Relaxed surfaces of YNb2Al4 (I4/mmm)

Miller indices refer to the conventional cell with roughly a = 7.0 Å, c = 5.4 Å. A slab's termination, or an adsorbate's site, needn't be the most stable one. Unless it was free, the lattice is the bulk crystal's, which may come from another functional.

A (110) slab (12 Al, 6 Nb and 3 Y atoms), relaxed in r2SCAN with the first 7 atoms held:
21
Lattice="5.4732 0 0 2.7366 4.8687 0 0 0 28.0178" pbc="T T F"
Al 2.737 0 12.519
Nb 1.368 2.434 13.065
Nb 4.105 2.434 13.065
Al 0 0 13.611
Y 2.737 0 15.499
Al 5.473 1.888 15.499
Al 2.737 2.98 15.499
Al 0 0 7.566
Nb 1.368 2.434 8.292
Nb 4.105 2.434 8.292
Al 2.737 0 8.505
Y 0 0 10.602
Al 2.737 1.861 10.629
Al 5.473 3.008 10.629
Al 0 0 17.359
Nb 1.368 2.434 17.944
Nb 4.105 2.434 17.944
Al 2.737 0 18.464
Y 0 0 20.311
Al 2.737 1.784 20.374
Al 5.473 3.085 20.374

A (101) slab (16 Al, 8 Nb and 4 Y atoms), relaxed in r2SCAN:
28
Lattice="5.5851 0 0 1.3409 5.4218 0 0 0 30.7761" pbc="T T F"
Al 2.735 0.403 7.778
Al 1.048 2.558 7.778
Nb 3.928 3.075 8.038
Y 6.819 5.338 8.967
Nb 2.743 2.147 10.072
Al 5.516 2.633 10.305
Al 3.881 4.723 10.305
Al 4.233 0.619 11.95
Al 1.617 3.96 11.95
Nb 1.438 1.125 12.18
Y 4.246 3.324 13.239
Nb 0.11 0.086 14.325
Al 2.901 0.583 14.563
Al 1.263 2.676 14.563
Al 4.544 1.87 16.213
Al 2.906 3.962 16.213
Nb 5.697 4.46 16.451
Y 1.561 1.222 17.537
Nb 4.369 3.42 18.596
Al 4.189 0.585 18.826
Al 1.574 3.926 18.826
Al 5.876 1.912 20.472
Al 3.267 5.245 20.472
Nb 3.064 2.398 20.704
Y 5.914 4.63 21.809
Nb 1.878 1.47 22.738
Al 4.759 1.988 22.998
Al 3.072 4.143 22.998

A (112) slab (20 Al, 10 Nb and 5 Y atoms), relaxed in r2SCAN:
35
Lattice="5.5851 0 0 0 9.7375 0 0 0 26.6929" pbc="T T F"
Al 4.979 0 7.941
Y 1.226 4.869 8.64
Al 1.155 1.905 8.661
Nb 4.046 2.448 8.716
Nb 4.046 7.29 8.716
Al 1.155 7.833 8.661
Al 2.864 0 9.537
Al 3.904 4.869 10.039
Y 5.533 0 10.984
Nb 2.776 2.428 10.967
Al 5.553 2.99 10.975
Al 5.553 6.748 10.975
Nb 2.776 7.31 10.967
Al 1.625 4.869 11.884
Al 2.588 0 12.436
Al 4.244 1.877 13.346
Nb 1.452 2.438 13.346
Y 4.244 4.869 13.346
Nb 1.452 7.3 13.346
Al 4.244 7.861 13.346
Al 0.315 0 14.257
Al 1.279 4.869 14.808
Y 2.956 0 15.708
Nb 0.128 2.428 15.726
Al 2.936 2.99 15.718
Al 2.936 6.748 15.718
Nb 0.128 7.31 15.726
Al 4.584 4.869 16.654
Al 0.039 0 17.156
Al 1.748 1.905 18.031
Nb 4.443 2.448 17.977
Nb 4.443 7.29 17.977
Al 1.748 7.833 18.031
Y 1.677 4.869 18.053
Al 3.51 0 18.752

A (001) slab (16 Al, 8 Nb and 4 Y atoms), relaxed in r2SCAN with the first 14 atoms held:
28
Lattice="6.8854 0 0 0 6.8854 0 0 0 24.878" pbc="T T F"
Nb 3.443 0 10.387
Nb 0 3.443 10.387
Y 0 0 11.755
Al 2.107 2.107 11.755
Al 4.778 2.107 11.755
Al 2.107 4.778 11.755
Al 4.778 4.778 11.755
Nb 3.443 0 13.123
Nb 0 3.443 13.123
Al 1.335 1.335 14.491
Al 5.55 1.335 14.491
Y 3.443 3.443 14.491
Al 1.335 5.55 14.491
Al 5.55 5.55 14.491
Nb 3.443 0 7.883
Nb 0 3.443 7.883
Al 1.326 1.326 9.023
Al 5.56 1.326 9.023
Y 3.443 3.443 9.001
Al 1.326 5.56 9.023
Al 5.56 5.56 9.023
Nb 3.443 0 15.928
Nb 0 3.443 15.928
Al 2.11 2.11 16.996
Al 4.776 2.11 16.996
Al 2.11 4.776 16.996
Al 4.776 4.776 16.996
Y 0 0 17.118

A (301) slab (20 Al, 10 Nb and 5 Y atoms), relaxed in r2SCAN:
35
Lattice="6.8854 0 0 3.4427 8.9024 0 0 0 24.8246" pbc="T T F"
Nb 6.885 7.831 7.83
Al 1.341 3.097 7.987
Al 5.544 3.097 7.987
Y 6.885 0.139 8.175
Al 4.767 6.109 8.326
Al 9.004 6.109 8.326
Nb 3.443 1.163 8.719
Nb 3.443 3.823 9.657
Y 6.885 5.063 10.217
Al 5.523 8.089 10.188
Al 8.248 8.089 10.188
Al 1.333 2.031 10.465
Al 5.553 2.031 10.465
Nb 3.443 6.309 10.863
Nb 3.443 8.843 11.89
Al 2.105 4.227 12.178
Al 4.78 4.227 12.178
Y 3.443 1.192 12.412
Al 5.548 7.06 12.647
Al 8.223 7.06 12.647
Nb 6.885 2.444 12.934
Nb 6.885 4.978 13.961
Al 1.333 0.354 14.359
Al 5.553 0.354 14.359
Al 2.08 3.198 14.636
Al 4.805 3.198 14.636
Y 3.443 6.224 14.607
Nb 6.885 7.464 15.167
Nb 3.443 1.222 16.106
Al 5.561 5.178 16.498
Al 8.21 5.178 16.498
Y 6.885 2.245 16.649
Al 4.784 8.19 16.837
Al 8.987 8.19 16.837
Nb 3.443 3.456 16.995

A (103) slab (48 Al, 24 Nb and 12 Y atoms), relaxed in r2SCAN:
84
Lattice="11.2255 0 0 4.2233 13.1073 0 0 0 25.8812" pbc="T T F"
Y 4.396 13.052 7.9
Al 10.095 2.61 8.428
Nb 5.779 5.379 8.42
Al 13 11.653 8.421
Nb 7.82 11.946 8.446
Al 10.992 5.189 8.463
Al 12.217 9.037 8.46
Al 7.571 3.377 8.943
Al 8.419 5.922 8.927
Al 9.708 9.942 8.932
Al 10.506 12.498 8.948
Nb 1.438 3.094 9.047
Nb 3.577 9.757 9.042
Y 4.912 2.023 9.457
Y 7.053 8.591 9.462
Nb 8.409 0.911 9.816
Nb 10.48 7.472 9.868
Al 2.298 0.655 10.032
Al 3.592 4.667 9.956
Al 4.425 7.229 9.957
Al 5.707 11.226 10.029
Al 11.07 1.439 10.688
Al 12.389 5.449 10.703
Al 13.214 8.002 10.695
Al 14.484 12.029 10.684
Nb 6.276 5.209 10.775
Nb 8.386 11.766 10.781
Y 11.912 10.638 11.237
Y 9.791 4.07 11.25
Nb 2.05 2.951 11.616
Nb 4.167 9.513 11.611
Al 6.411 0.174 11.709
Al 7.212 2.662 11.702
Al 8.518 6.73 11.714
Al 9.324 9.23 11.722
Al 3.93 0.964 12.424
Al 4.742 3.472 12.412
Al 6.041 7.521 12.419
Al 6.847 10.031 12.431
Nb 9.057 0.697 12.541
Nb 11.182 7.249 12.52
Y 3.444 6.124 12.89
Y 5.56 12.677 12.991
Nb 6.949 4.997 13.34
Nb 9.047 11.552 13.361
Al 11.264 2.221 13.469
Al 12.076 4.73 13.457
Al 13.382 8.77 13.45
Al 14.188 11.28 13.462
Al 8.794 3.032 14.18
Al 9.595 5.52 14.172
Al 10.905 9.571 14.159
Al 11.711 12.071 14.167
Nb 2.73 2.742 14.266
Nb 4.837 9.288 14.27
Y 6.214 1.623 14.631
Y 8.317 8.163 14.645
Nb 9.73 0.485 15.106
Nb 11.843 7.035 15.1
Al 3.616 0.244 15.178
Al 4.935 4.255 15.193
Al 5.745 6.772 15.197
Al 7.015 10.8 15.186
Al 2.482 5.039 15.849
Al 1.188 1.027 15.925
Al 3.297 7.575 15.852
Al 4.579 11.572 15.924
Nb 9.749 11.329 16.013
Nb 7.597 4.783 16.065
Y 11.094 3.671 16.424
Y 13.176 10.21 16.419
Nb 3.342 2.6 16.834
Nb 5.427 9.044 16.84
Al 8.434 2.317 16.938
Al 9.723 6.303 16.933
Al 10.521 8.859 16.949
Al 11.81 12.879 16.954
Al 5.013 0.505 17.418
Nb 12.409 6.856 17.436
Al 8.012 9.764 17.421
Nb 10.227 0.315 17.461
Al 5.911 3.084 17.453
Al 7.229 7.148 17.46
Y 4.608 5.749 17.981
